Relaxed structures: P6/mmm SrAg5(0001) on Pm-3m ThRh3(111)

1 cell of SrAg5(0001) on 1 of ThRh3(111), with [2-1-10] along [10-1]; the film is strained by +1.7% and +1.7% in the plane and −1.2% along its normal. The learned potential PET-MAD placed the film on the substrate, for up to three pairs of terminations. DFT then relaxed up to 6 Å on each side of the interface, with the rest of the substrate held and the rest of the film rigid, and the same atoms of each slab alone.

The interface (15 Ag, 15 Rh, 3 Sr and 5 Th atoms), relaxed in r2SCAN+rVV10:
38
Lattice="5.791 0 0 -2.8955 5.0152 0 0 0 38.4" pbc="T T F"
Th -0.001 3.34 7.697
Rh 1.489 0.862 7.867
Rh 4.31 0.85 7.867
Rh 2.897 3.297 7.869
Th 0.001 0 10.114
Rh -1.429 2.52 10.126
Rh 1.427 2.519 10.129
Rh -0.001 4.989 10.133
Rh 0 1.672 12.465
Th 2.895 1.672 12.465
Rh -1.448 4.179 12.465
Rh 1.448 4.179 12.465
Rh 1.456 0.842 14.792
Rh 4.357 0.829 14.801
Rh 2.895 3.352 14.796
Th -0.005 3.342 14.863
Th 0.086 0.037 17.117
Rh 2.894 0.01 17.134
Rh 4.212 2.424 17.149
Rh 1.467 2.481 17.135
Ag -0.207 3.218 19.333
Ag 4.024 0.722 19.558
Ag 2.639 3.119 19.557
Sr 1.194 0.69 21.513
Ag 4.181 2.422 21.729
Ag 1.173 4.012 21.716
Ag 4.123 0.707 23.933
Ag 2.676 3.217 23.938
Ag -0.217 3.219 23.971
Sr 1.231 0.703 26.188
Ag 4.126 2.375 26.188
Ag 1.231 4.046 26.188
Ag 4.122 0.701 28.447
Ag -0.219 3.21 28.444
Ag 2.68 3.208 28.444
Sr 1.233 0.706 30.476
Ag 4.128 2.381 30.715
Ag 1.227 4.048 30.717

The strained slab of P6/mmm SrAg5(0001) alone (15 Ag and 3 Sr atoms), relaxed in r2SCAN+rVV10:
18
Lattice="5.791 0 0 -2.8955 5.0152 0 0 0 25.6" pbc="T T F"
Ag 4.131 0.722 7.193
Ag -0.213 3.231 7.192
Ag 2.683 3.229 7.191
Sr 1.242 0.72 9.28
Ag 4.134 2.394 9.41
Ag 1.241 4.064 9.41
Ag 4.134 0.718 11.639
Ag -0.211 3.229 11.639
Ag 2.689 3.227 11.641
Sr 1.24 0.719 13.88
Ag 4.136 2.391 13.88
Ag 1.24 4.063 13.88
Ag 4.132 0.718 16.139
Ag -0.209 3.226 16.136
Ag 2.69 3.224 16.136
Sr 1.242 0.723 18.168
Ag 4.137 2.398 18.407
Ag 1.237 4.065 18.409

The interface (15 Ag, 15 Rh, 3 Sr and 5 Th atoms), relaxed in r2SCAN+rVV10:
38
Lattice="5.791 0 0 -2.8955 5.0152 0 0 0 38.4" pbc="T T F"
Th -0.001 3.34 7.65
Rh 1.489 0.862 7.82
Rh 4.31 0.85 7.821
Rh 2.897 3.297 7.822
Th 0.001 0 10.067
Rh -1.429 2.52 10.079
Rh 1.427 2.519 10.082
Rh -0.001 4.989 10.086
Rh 0 1.672 12.418
Th 2.895 1.672 12.418
Rh -1.448 4.179 12.418
Rh 1.448 4.179 12.418
Rh 4.349 0.841 14.748
Rh 2.903 3.339 14.744
Rh 1.464 0.844 14.762
Th 0.031 3.358 14.825
Rh -1.396 2.521 17.025
Th 2.889 4.999 17.032
Rh 2.911 0.079 17.194
Rh 1.538 2.467 17.191
Ag 1.082 3.962 19.5
Ag 1.48 0.845 19.565
Sr 4.153 2.39 19.86
Ag 2.728 4.912 21.724
Ag 1.279 2.413 21.862
Ag -0.162 4.905 21.855
Ag 1.27 0.713 24.054
Sr 4.184 2.409 24.138
Ag 1.309 4.108 24.056
Ag 1.29 2.414 26.305
Ag -0.158 4.921 26.305
Ag 2.737 4.921 26.305
Ag 1.293 0.745 28.536
Ag 1.29 4.09 28.535
Sr 4.189 2.416 28.662
Ag 1.287 2.418 30.754
Ag -0.161 4.926 30.755
Ag 2.732 4.926 30.755

The strained slab of P6/mmm SrAg5(0001) alone (15 Ag and 3 Sr atoms), relaxed in r2SCAN+rVV10:
18
Lattice="5.791 0 0 -2.8955 5.0152 0 0 0 25.6" pbc="T T F"
Ag 1.328 0.759 7.193
Ag 1.301 4.116 7.193
Sr 4.21 2.437 7.459
Ag 1.314 2.437 9.461
Ag -0.133 4.944 9.46
Ag 2.762 4.944 9.46
Ag 1.331 0.754 11.7
Ag 1.299 4.117 11.7
Sr 4.211 2.436 11.784
Ag 1.315 2.435 13.958
Ag -0.132 4.942 13.958
Ag 2.763 4.942 13.958
Ag 1.319 0.766 16.189
Ag 1.316 4.111 16.188
Sr 4.215 2.437 16.315
Ag 1.312 2.439 18.407
Ag -0.136 4.947 18.408
Ag 2.758 4.947 18.408
